Relaxed crystal structures

Pt2ZrO4 (I41/a), relaxed in r2SCAN:
{"group": "I4_1/a", "origin": 2, "cell": {"a": 5.759, "c": 9.593}, "sites": [["Zr", "4b", 0, 0.25, 0.625], ["Pt", "8c", 0, 0, 0], ["O", "16f", 0.3294, 0.4218, 0.6825]]}

Y2Pd2O7 (Fd-3m), relaxed in r2SCAN:
{"group": "Fd-3m", "origin": 2, "cell": {"a": 10.141}, "sites": [["Y", "16d", 0.5, 0.5, 0.5], ["Pd", "16c", 0, 0, 0], ["O", "48f", 0.3382, 0.125, 0.125], ["O", "8b", 0.375, 0.375, 0.375]]}

Rh2Zr2O7 (Fd-3m), relaxed in r2SCAN:
{"group": "Fd-3m", "origin": 2, "cell": {"a": 9.869}, "sites": [["Zr", "16d", 0.5, 0.5, 0.5], ["Rh", "16c", 0, 0, 0], ["O", "48f", 0.3573, 0.125, 0.125], ["O", "8b", 0.375, 0.375, 0.375]]}

Y4Pt4O13 (Imm2), relaxed in r2SCAN:
{"group": "Imm2", "cell": {"a": 7.259, "b": 6.99, "c": 10.227}, "sites": [["Pt", "4d", 0, 0.2139, 0.125], ["Pt", "4c", 0.255, 0, 0.8684], ["Y", "4d", 0, 0.2528, 0.6261], ["Y", "4c", 0.2648, 0, 0.3893], ["O", "2a", 0, 0, 0.4952], ["O", "2b", 0, 0.5, 0.7549], ["O", "2a", 0, 0, 0.7808], ["O", "2b", 0, 0.5, 0.4585], ["O", "2b", 0, 0.5, 0.0469], ["O", "8e", 0.2146, 0.2054, 1], ["O", "8e", 0.2112, 0.2625, 0.2501]]}

Y8Pt8O27 (Pmm2), relaxed in r2SCAN:
{"group": "Pmm2", "cell": {"a": 7.226, "b": 7.117, "c": 10.203}, "sites": [["Pt", "2g", 0, 0.2246, 0.125], ["Pt", "2h", 0.5, 0.7462, 0.6242], ["Pt", "2e", 0.2515, 0, 0.8717], ["Pt", "2f", 0.7522, 0.5, 0.3713], ["Y", "2g", 0, 0.2506, 0.6239], ["Y", "2h", 0.5, 0.7516, 0.1244], ["Y", "2e", 0.2588, 0, 0.3799], ["Y", "2f", 0.7548, 0.5, 0.8799], ["O", "1a", 0, 0, 0.4934], ["O", "1d", 0.5, 0.5, -0.0007], ["O", "1b", 0, 0.5, 0.7507], ["O", "1c", 0.5, 0, 0.2502], ["O", "1a", 0, 0, 0.7828], ["O", "1d", 0.5, 0.5, 0.2821], ["O", "1b", 0, 0.5, 0.4614], ["O", "1c", 0.5, 0, 0.9613], ["O", "1b", 0, 0.5, 0.0432], ["O", "1c", 0.5, 0, 0.5332], ["O", "1d", 0.5, 0.5, 0.7169], ["O", "4i", 0.2145, 0.2102, -0.0009], ["O", "4i", 0.7151, 0.7116, 0.4997], ["O", "4i", 0.2121, 0.2691, 0.2515], ["O", "4i", 0.7152, 0.7831, 0.7469]]}

Y8Pt8O27 (C2), relaxed in r2SCAN:
{"group": "C2", "cell": {"a": 10.132, "b": 10.213, "c": 10.138, "beta": 91.02}, "sites": [["Pt", "4c", 0.1066, 0.1265, 0.1095], ["Pt", "4c", 0.1302, 0.8717, 0.8761], ["Pt", "4c", 0.1269, 0.625, 0.6238], ["Pt", "4c", 0.1223, 0.3733, 0.372], ["Y", "4c", 0.1254, 0.6253, 0.1241], ["Y", "4c", 0.1349, 0.3877, 0.867], ["Y", "4c", 0.1257, 0.1261, 0.6272], ["Y", "4c", 0.1223, 0.8761, 0.3755], ["O", "2a", 0, 0.4934, 0], ["O", "2b", 0, 0.0019, 0.5], ["O", "4c", 0.2452, 0.7521, 0.2523], ["O", "2a", 0, 0.783, 0], ["O", "4c", 0.2109, 0.0035, -0.0022], ["O", "4c", -0.0049, -0.0026, 0.2102], ["O", "2b", 0, 0.7169, 0.5], ["O", "2b", 0, 0.2845, 0.5], ["O", "4c", 0.2144, 0.4981, 0.4976], ["O", "4c", 0.0001, 0.5039, 0.7144], ["O", "4c", 0.4605, 0.2474, 0.25], ["O", "4c", 0.0226, 0.2531, 0.239], ["O", "4c", 0.2468, 0.4622, 0.2478], ["O", "4c", 0.2443, 0.0393, 0.2514], ["O", "4c", 0.2476, 0.248, 0.4641], ["O", "4c", 0.2356, 0.2529, 0.0256]]}

Y8Pt8O27 (Cm), relaxed in r2SCAN:
{"group": "Cm", "cell": {"a": 12.44, "b": 7.229, "c": 12.441, "beta": 110.42}, "sites": [["Pt", "2a", 0.171, 0, 0.045], ["Pt", "2a", 0.961, 0, 0.826], ["Pt", "2a", 0.6918, 0, 0.5587], ["Pt", "2a", 0.4363, 0, 0.3108], ["Pt", "4b", 0.9329, 0.253, 0.0589], ["Pt", "4b", 0.4431, 0.2516, 0.5636], ["Y", "2a", 0.444, 0, 0.8104], ["Y", "2a", 0.192, 0, 0.5603], ["Y", "2a", 0.937, 0, 0.3102], ["Y", "2a", 0.6864, 0, 0.0575], ["Y", "4b", 0.1989, 0.2627, 0.8052], ["Y", "4b", 0.6868, 0.2512, 0.3077], ["O", "2a", 0.2535, 0, 0.7508], ["O", "2a", 0.7485, 0, 0.2462], ["O", "2a", 0.6306, 0, 0.8708], ["O", "2a", 0.1259, 0, 0.372], ["O", "2a", 0.8878, 0, 0.1018], ["O", "2a", 0.3995, 0, 0.6091], ["O", "2a", 0.609, 0, 0.3883], ["O", "2a", 0.4803, 0, 0.0161], ["O", "2a", 0.9857, 0, 0.5169], ["O", "2a", 0.2662, 0, 0.227], ["O", "2a", 0.7763, 0, 0.7283], ["O", "4b", 0.1016, 0.2136, 0.1026], ["O", "4b", 0.9017, 0.2147, 0.8921], ["O", "4b", 0.6128, 0.2162, 0.6021], ["O", "4b", 0.393, 0.2148, 0.3923], ["O", "4b", 0.2569, 0.2105, 0.0026], ["O", "4b", 1.0009, 0.2119, 0.7392], ["O", "4b", 0.772, 0.2152, 0.5174], ["O", "4b", 0.4778, 0.2151, 0.2303]]}

Y8Pt8O27 (P-4m2), relaxed in r2SCAN:
{"group": "P-4m2", "cell": {"a": 7.206, "c": 10.189}, "sites": [["Pt", "4j", 0.25, 0, 0.8741], ["Pt", "4k", 0.2491, 0.5, 0.3754], ["Y", "4j", 0.2558, 0, 0.3715], ["Y", "4k", 0.2512, 0.5, 0.8764], ["O", "1b", 0.5, 0.5, 0], ["O", "2g", 0, 0.5, 0.7488], ["O", "2e", 0, 0, 0.2213], ["O", "2f", 0.5, 0.5, 0.2851], ["O", "2g", 0, 0.5, 0.4664], ["O", "2g", 0, 0.5, 0.0337], ["O", "4h", 0.2153, 0.2153, 0], ["O", "4i", 0.2793, 0.2793, 0.5], ["O", "8l", 0.2165, 0.2838, 0.2506]]}
